Relaxed structures: Pm-3m FeNi3(110) on Pm-3m YPd3(110)

3 cells of FeNi3(110) on 2 of YPd3(110), with [1-11] along [1-10]; the film is strained by −4.9% and −4.9% in the plane and +5.4% along its normal. The learned potential PET-MAD placed the film on the substrate, for up to three pairs of terminations. DFT then relaxed up to 6 Å on each side of the interface, with the rest of the substrate held and the rest of the film rigid, and the same atoms of each slab alone.

The interface (15 Fe, 45 Ni, 24 Pd and 8 Y atoms), relaxed in r2SCAN+rVV10:
92
Lattice="0 5.7742 0 -8.1659 0 0 0 0 38.4" pbc="T T F"
Y -4.082 0.006 7.479
Y 0.001 0.006 7.479
Pd -8.165 2.888 7.536
Pd -4.082 2.888 7.536
Pd -6.124 1.43 8.795
Pd -2.042 1.43 8.795
Pd -6.123 4.348 8.795
Pd -2.04 4.348 8.795
Pd -8.164 0.004 10.258
Pd -4.082 0.004 10.258
Y -4.085 2.89 10.316
Y -0.002 2.89 10.316
Pd -6.124 1.442 11.736
Pd -2.041 1.442 11.736
Pd -6.125 4.334 11.735
Pd -2.042 4.334 11.735
Pd -4.086 2.91 13.187
Pd -0.001 2.912 13.188
Y -4.084 5.773 13.172
Y -0.001 5.772 13.165
Pd -6.125 1.482 14.527
Pd -2.036 1.496 14.532
Pd -6.127 4.341 14.671
Pd -2.046 4.357 14.677
Y -8.161 2.921 16.107
Y -4.063 2.905 16.09
Pd -8.163 5.746 16.076
Pd -4.104 5.732 16.092
Pd -6.068 1.345 17.186
Pd -1.972 1.321 17.193
Pd -6.253 4.452 17.58
Pd -2.186 4.47 17.596
Fe -4.308 4.442 19.109
Ni -0.211 4.423 19.148
Fe -7.176 0.636 19.192
Ni -3.101 0.651 19.232
Fe -1.659 2.575 19.226
Ni -5.7 2.552 19.254
Ni -5.082 0.628 20.503
Ni -0.993 0.629 20.45
Ni -7.772 2.543 20.493
Ni -3.695 2.562 20.525
Ni -6.391 4.481 20.451
Ni -2.324 4.493 20.452
Fe -0.283 4.482 21.744
Ni -7.111 0.627 21.78
Fe -3.023 0.633 21.781
Fe -5.741 2.558 21.789
Ni -1.649 2.559 21.785
Ni -4.371 4.485 21.776
Ni -5.062 0.634 23.082
Ni -0.976 0.632 23.074
Ni -7.782 2.56 23.08
Ni -3.696 2.559 23.085
Ni -6.418 4.485 23.073
Ni -2.328 4.482 23.068
Fe -7.101 0.636 24.373
Ni -3.015 0.633 24.371
Ni -5.74 2.562 24.375
Fe -1.656 2.559 24.376
Fe -4.376 4.485 24.368
Ni -0.294 4.485 24.366
Ni -5.059 0.635 25.663
Ni -0.976 0.635 25.663
Ni -7.78 2.56 25.663
Ni -3.698 2.56 25.663
Ni -6.42 4.485 25.663
Ni -2.337 4.485 25.663
Ni -7.1 0.635 26.969
Fe -3.017 0.635 26.969
Fe -5.739 2.56 26.969
Ni -1.656 2.56 26.969
Ni -4.378 4.485 26.969
Fe -0.295 4.485 26.969
Ni -5.059 0.635 28.274
Ni -0.976 0.635 28.274
Ni -7.78 2.56 28.274
Ni -3.698 2.56 28.274
Ni -6.42 4.485 28.274
Ni -2.337 4.485 28.274
Fe -7.1 0.635 29.58
Ni -3.017 0.635 29.58
Ni -5.739 2.56 29.58
Fe -1.656 2.56 29.58
Fe -4.378 4.485 29.58
Ni -0.295 4.485 29.58
Ni -5.059 0.635 30.885
Ni -0.976 0.635 30.885
Ni -7.78 2.56 30.885
Ni -3.698 2.56 30.885
Ni -6.42 4.485 30.885
Ni -2.337 4.485 30.885

The strained slab of Pm-3m FeNi3(110) alone (15 Fe and 45 Ni atoms), relaxed in r2SCAN+rVV10:
60
Lattice="0 5.7742 0 -8.1659 0 0 0 0 25.6" pbc="T T F"
Fe -7.099 0.64 6.982
Ni -3.016 0.64 7.025
Ni -5.738 2.565 7.025
Fe -1.655 2.565 6.982
Fe -4.377 4.49 6.982
Ni -0.294 4.49 7.025
Ni -5.059 0.637 8.218
Ni -0.972 0.644 8.218
Ni -7.781 2.562 8.218
Ni -3.694 2.568 8.218
Ni -6.416 4.493 8.218
Ni -2.338 4.487 8.218
Ni -7.099 0.64 9.538
Fe -3.016 0.64 9.55
Fe -5.738 2.565 9.55
Ni -1.655 2.565 9.538
Ni -4.377 4.49 9.538
Fe -0.294 4.49 9.55
Ni -5.059 0.639 10.848
Ni -0.973 0.642 10.848
Ni -7.78 2.563 10.848
Ni -3.695 2.567 10.848
Ni -6.417 4.492 10.848
Ni -2.337 4.488 10.848
Fe -7.099 0.641 12.156
Ni -3.016 0.641 12.153
Ni -5.738 2.565 12.153
Fe -1.655 2.565 12.156
Fe -4.377 4.49 12.156
Ni -0.294 4.49 12.153
Ni -5.057 0.641 13.453
Ni -0.974 0.641 13.453
Ni -7.779 2.565 13.453
Ni -3.696 2.565 13.453
Ni -6.418 4.49 13.453
Ni -2.335 4.49 13.453
Ni -7.099 0.641 14.758
Fe -3.016 0.641 14.758
Fe -5.738 2.565 14.758
Ni -1.655 2.565 14.758
Ni -4.377 4.49 14.758
Fe -0.294 4.49 14.758
Ni -5.057 0.641 16.064
Ni -0.974 0.641 16.064
Ni -7.779 2.565 16.064
Ni -3.696 2.565 16.064
Ni -6.418 4.49 16.064
Ni -2.335 4.49 16.064
Fe -7.099 0.641 17.369
Ni -3.016 0.641 17.369
Ni -5.738 2.565 17.369
Fe -1.655 2.565 17.369
Fe -4.377 4.49 17.369
Ni -0.294 4.49 17.369
Ni -5.057 0.641 18.675
Ni -0.974 0.641 18.675
Ni -7.779 2.565 18.675
Ni -3.696 2.565 18.675
Ni -6.418 4.49 18.675
Ni -2.335 4.49 18.675

The interface (15 Fe, 45 Ni, 24 Pd and 8 Y atoms), relaxed in r2SCAN+rVV10:
92
Lattice="0 5.7742 0 -8.1659 0 0 0 0 38.4" pbc="T T F"
Pd -6.125 1.083 7.167
Pd -2.042 1.083 7.167
Y -8.165 2.859 8.264
Y -4.082 2.859 8.264
Pd -8.165 5.712 8.501
Pd -4.082 5.712 8.501
Pd -6.124 1.471 9.835
Pd -2.041 1.471 9.835
Pd -6.125 4.304 9.766
Pd -2.042 4.304 9.766
Pd -4.083 2.91 11.205
Pd 0 2.91 11.205
Y -4.083 0.005 11.271
Y 0 0.005 11.271
Pd -6.124 1.444 12.679
Pd -2.042 1.444 12.679
Pd -6.124 4.331 12.679
Pd -2.042 4.331 12.679
Y -8.165 2.873 14.097
Y -4.085 2.872 14.057
Pd -8.159 5.765 14.148
Pd -4.075 0.004 14.166
Pd -6.118 4.335 15.522
Pd -2.065 4.35 15.501
Pd -6.113 1.414 15.568
Pd -2.023 1.439 15.591
Pd -4.033 2.819 16.944
Y -0.054 5.696 17.012
Y -4.116 0.077 17.109
Pd -8.073 2.659 17.071
Pd -1.965 3.901 18.116
Pd -6.038 3.919 18.15
Ni -5.201 1.896 19.423
Fe -1.162 1.912 19.397
Fe -6.589 0.086 19.586
Ni -2.553 0.076 19.567
Ni -8.039 3.929 19.556
Fe -3.939 3.884 19.559
Ni -4.577 0.037 20.814
Ni -0.502 0.065 20.784
Ni -7.309 1.975 20.76
Ni -3.206 1.96 20.812
Ni -5.959 3.881 20.812
Ni -1.859 3.874 20.81
Ni -6.63 0.045 22.107
Fe -2.532 0.033 22.102
Fe -5.264 1.963 22.061
Ni -1.172 1.962 22.092
Fe -7.994 3.894 22.098
Ni -3.904 3.887 22.11
Ni -4.583 0.039 23.396
Ni -0.497 0.039 23.4
Ni -7.303 1.962 23.393
Ni -3.223 1.96 23.394
Ni -5.944 3.885 23.393
Ni -1.863 3.885 23.399
Fe -6.622 0.035 24.695
Ni -2.541 0.036 24.692
Ni -5.264 1.96 24.686
Fe -1.18 1.961 24.687
Ni -7.984 3.884 24.688
Fe -3.903 3.885 24.691
Ni -4.582 0.035 25.981
Ni -0.499 0.035 25.981
Ni -7.304 1.96 25.981
Ni -3.221 1.96 25.981
Ni -5.943 3.885 25.981
Ni -1.86 3.885 25.981
Ni -6.624 0.035 27.287
Fe -2.541 0.035 27.287
Fe -5.263 1.96 27.287
Ni -1.18 1.96 27.287
Fe -7.985 3.885 27.287
Ni -3.902 3.885 27.287
Ni -4.582 0.035 28.592
Ni -0.499 0.035 28.592
Ni -7.304 1.96 28.592
Ni -3.221 1.96 28.592
Ni -5.943 3.885 28.592
Ni -1.86 3.885 28.592
Fe -6.624 0.035 29.898
Ni -2.541 0.035 29.898
Ni -5.263 1.96 29.898
Fe -1.18 1.96 29.898
Ni -7.985 3.885 29.898
Fe -3.902 3.885 29.898
Ni -4.582 0.035 31.203
Ni -0.499 0.035 31.203
Ni -7.304 1.96 31.203
Ni -3.221 1.96 31.203
Ni -5.943 3.885 31.203
Ni -1.86 3.885 31.203

The strained slab of Pm-3m FeNi3(110) alone (15 Fe and 45 Ni atoms), relaxed in r2SCAN+rVV10:
60
Lattice="0 5.7742 0 -8.1659 0 0 0 0 25.6" pbc="T T F"
Ni -7.035 0.59 7.01
Ni -2.955 0.586 7.011
Ni -5.677 2.511 7.011
Ni -1.591 2.515 7.01
Ni -4.313 4.439 7.01
Ni -0.233 4.436 7.011
Ni -4.995 0.588 8.24
Fe -0.912 0.588 8.216
Ni -7.717 2.513 8.24
Fe -3.634 2.513 8.216
Fe -6.356 4.438 8.216
Ni -2.273 4.438 8.24
Ni -7.038 0.586 9.565
Ni -2.951 0.59 9.565
Ni -5.673 2.515 9.565
Ni -1.594 2.511 9.565
Ni -4.316 4.436 9.565
Ni -0.23 4.44 9.565
Fe -4.995 0.588 10.839
Fe -7.717 2.513 10.839
Fe -2.273 4.438 10.839
Ni -0.912 0.588 10.856
Ni -3.634 2.513 10.856
Ni -6.356 4.438 10.856
Ni -7.035 0.589 12.154
Ni -2.954 0.587 12.154
Ni -5.676 2.512 12.154
Ni -1.591 2.514 12.154
Ni -4.313 4.439 12.154
Ni -0.233 4.436 12.154
Ni -4.995 0.588 13.453
Fe -0.912 0.588 13.453
Ni -7.717 2.513 13.453
Fe -3.634 2.513 13.453
Fe -6.356 4.438 13.453
Ni -2.273 4.438 13.453
Ni -7.036 0.588 14.758
Ni -2.953 0.588 14.758
Ni -5.675 2.513 14.758
Ni -1.592 2.513 14.758
Ni -4.314 4.438 14.758
Ni -0.231 4.438 14.758
Fe -4.995 0.588 16.064
Ni -0.912 0.588 16.064
Fe -7.717 2.513 16.064
Ni -3.634 2.513 16.064
Ni -6.356 4.438 16.064
Fe -2.273 4.438 16.064
Ni -7.036 0.588 17.369
Ni -2.953 0.588 17.369
Ni -5.675 2.513 17.369
Ni -1.592 2.513 17.369
Ni -4.314 4.438 17.369
Ni -0.231 4.438 17.369
Ni -4.995 0.588 18.675
Fe -0.912 0.588 18.675
Ni -7.717 2.513 18.675
Fe -3.634 2.513 18.675
Fe -6.356 4.438 18.675
Ni -2.273 4.438 18.675
